Relaxed surfaces of Ga3IrNi2 (Cmmm)

Miller indices refer to the conventional cell with roughly a = 5.0 Å, b = 8.8 Å, c = 4.0 Å. A slab's termination, or an adsorbate's site, needn't be the most stable one. Unless it was free, the lattice is the bulk crystal's, which may come from another functional.

A (001) slab (24 Ga, 8 Ir and 16 Ni atoms), relaxed in r2SCAN:
48
Lattice="4.9542 0 0 0 9.1003 0 0 0 30.2992" pbc="T T F"
Ga 2.477 1.658 7.23
Ga 0 2.892 7.23
Ga 2.477 4.602 9.027
Ga 0 9.049 9.027
Ir 0 4.593 9.119
Ir 2.477 9.057 9.119
Ni 1.239 2.275 9.211
Ni 3.716 2.275 9.211
Ni 1.239 6.825 9.251
Ni 3.716 6.825 9.251
Ga 2.477 1.456 11.134
Ga 0 3.094 11.134
Ga 0 6.072 11.159
Ga 2.477 7.579 11.159
Ga 0 0.001 13.15
Ni 1.239 2.275 13.123
Ni 3.716 2.275 13.123
Ga 2.477 4.549 13.15
Ir 0 4.563 13.164
Ni 1.239 6.825 13.168
Ni 3.716 6.825 13.168
Ir 2.477 9.088 13.164
Ga 2.477 1.549 15.125
Ga 0 3.001 15.125
Ga 0 6.1 15.174
Ga 2.477 7.551 15.174
Ir 2.477 0.013 17.135
Ni 1.239 2.275 17.131
Ni 3.716 2.275 17.131
Ir 0 4.538 17.135
Ga 2.477 4.551 17.149
Ga 0 9.099 17.149
Ni 1.239 6.825 17.176
Ni 3.716 6.825 17.176
Ga 2.477 1.522 19.14
Ga 0 3.028 19.14
Ga 0 6.007 19.166
Ga 2.477 7.644 19.166
Ni 1.239 2.275 21.048
Ni 3.716 2.275 21.048
Ni 1.239 6.825 21.088
Ni 3.716 6.825 21.088
Ir 2.477 0.043 21.18
Ir 0 4.507 21.18
Ga 0 0.051 21.273
Ga 2.477 4.499 21.273
Ga 0 6.208 23.069
Ga 2.477 7.443 23.069

A (001) slab (12 Ga, 4 Ir and 8 Ni atoms), relaxed in r2SCAN with the first 12 atoms held:
24
Lattice="4.9542 0 0 2.4771 4.5502 0 0 0 28.3018" pbc="T T F"
Ga 0 0 11.155
Ir 2.477 0 11.155
Ni 1.239 2.275 11.155
Ni 3.716 2.275 11.155
Ga 2.477 1.535 13.152
Ga 4.954 3.015 13.152
Ga 0 0 15.15
Ir 2.477 0 15.15
Ni 1.239 2.275 15.15
Ni 3.716 2.275 15.15
Ga 2.477 1.535 17.147
Ga 4.954 3.015 17.147
Ga 0 0 6.991
Ir 2.477 0 7.183
Ni 1.239 2.275 7.23
Ni 3.716 2.275 7.23
Ga 2.477 1.488 9.134
Ga 4.954 3.062 9.134
Ni 1.239 2.275 19.098
Ni 3.716 2.275 19.098
Ga 0 0 19.197
Ir 2.477 0 19.213
Ga 2.477 1.686 21.136
Ga 4.954 2.865 21.136

A (110) slab (12 Ga, 4 Ir and 8 Ni atoms), relaxed in r2SCAN with the first 12 atoms held:
24
Lattice="3.9948 0 0 0 5.1807 0 0 0 30.2832" pbc="T T F"
Ga 0 2.369 11.511
Ni 0 4.959 11.511
Ga 1.997 4.902 12.953
Ni 0 0.963 13.687
Ir 0 3.553 13.687
Ga 1.997 2.205 14.421
Ni 0 2.147 15.862
Ga 0 4.738 15.862
Ga 1.997 2.09 17.304
Ir 0 0.741 18.038
Ni 0 3.332 18.038
Ga 1.997 4.574 18.772
Ni 0 2.604 7.22
Ga 0 4.997 7.247
Ga 1.997 2.536 8.559
Ir 0 1.181 9.321
Ni 0 3.746 9.369
Ga 1.997 5.023 10.085
Ga 0 1.956 20.153
Ni 0 4.543 20.238
Ga 1.997 4.494 21.935
Ni 0 0.578 22.301
Ir 0 3.086 22.268
Ga 1.997 1.797 22.903

A (041) slab (18 Ga, 6 Ir and 12 Ni atoms), relaxed in r2SCAN:
36
Lattice="4.9542 0 0 2.4771 9.1945 0 0 0 24.8959" pbc="T T F"
Ga 2.477 8.988 7.163
Ga 2.477 2.268 7.542
Ir 4.954 2.178 7.555
Ga 4.954 4.71 7.691
Ni 3.785 6.825 7.7
Ni 6.123 6.825 7.7
Ga 2.477 5.431 9.12
Ni 1.237 3.381 9.468
Ni 3.717 3.381 9.468
Ir 2.477 7.962 9.475
Ga 4.954 8.037 9.598
Ga 4.954 1.278 9.843
Ga 2.477 2.002 11.115
Ir 2.477 4.499 11.448
Ga 4.954 4.498 11.422
Ni 3.699 9.115 11.478
Ni 6.209 9.115 11.478
Ga 2.477 7.002 11.827
Ga 4.954 7.728 13.068
Ir 2.477 1.036 13.448
Ni 3.732 5.615 13.418
Ni 6.176 5.615 13.418
Ga 4.954 1.038 13.474
Ga 2.477 3.534 13.781
Ga 4.954 4.258 15.053
Ga 2.477 6.694 15.298
Ni 1.237 2.155 15.428
Ni 3.717 2.155 15.428
Ir 4.954 6.769 15.421
Ga 2.477 0.104 15.776
Ga 4.954 0.826 17.205
Ni 3.646 7.905 17.196
Ni 6.262 7.905 17.196
Ir 4.954 3.358 17.341
Ga 2.477 3.268 17.354
Ga 4.954 5.742 17.733

A (021) slab (30 Ga, 10 Ir and 20 Ni atoms), relaxed in r2SCAN:
60
Lattice="4.9542 0 0 0 12.1099 0 0 0 29.33" pbc="T T F"
Ni 1.175 5.137 7.415
Ni 3.779 5.137 7.415
Ga 0 3.165 8.038
Ga 2.477 9.293 8.231
Ir 2.477 6.823 8.644
Ga 0 6.988 8.64
Ir 0 0.767 8.734
Ga 2.477 0.861 8.705
Ga 0 10.466 9.066
Ga 2.477 4.336 9.18
Ni 1.231 2.498 10.187
Ni 3.724 2.498 10.187
Ni 1.227 8.562 10.164
Ni 3.727 8.562 10.164
Ga 2.477 6.669 11.14
Ga 0 0.6 11.177
Ga 0 4.226 11.675
Ir 2.477 4.191 11.672
Ir 0 10.247 11.661
Ga 2.477 10.266 11.656
Ga 2.477 1.722 12.164
Ga 0 7.78 12.156
Ni 1.244 5.922 13.16
Ni 3.711 5.922 13.16
Ni 1.237 11.968 13.159
Ni 3.718 11.968 13.159
Ga 2.477 4.054 14.189
Ga 0 10.094 14.181
Ga 0 1.567 14.665
Ir 2.477 1.567 14.665
Ir 0 7.622 14.665
Ga 2.477 7.622 14.665
Ga 0 5.151 15.149
Ga 2.477 11.191 15.141
Ni 1.237 3.277 16.171
Ni 3.718 3.277 16.171
Ni 1.244 9.322 16.17
Ni 3.711 9.322 16.17
Ga 2.477 1.412 17.166
Ga 0 7.465 17.174
Ir 0 4.998 17.669
Ga 2.477 4.979 17.674
Ga 0 11.019 17.655
Ir 2.477 11.053 17.658
Ga 0 2.535 18.153
Ga 2.477 8.576 18.19
Ni 1.231 0.637 19.143
Ni 3.724 0.637 19.143
Ni 1.227 6.683 19.166
Ni 3.727 6.683 19.166
Ga 2.477 10.909 20.15
Ga 0 4.778 20.264
Ga 2.477 2.274 20.625
Ir 0 2.368 20.596
Ga 0 8.257 20.69
Ir 2.477 8.422 20.686
Ga 2.477 5.952 21.099
Ga 0 12.08 21.292
Ni 1.175 10.108 21.915
Ni 3.779 10.108 21.915
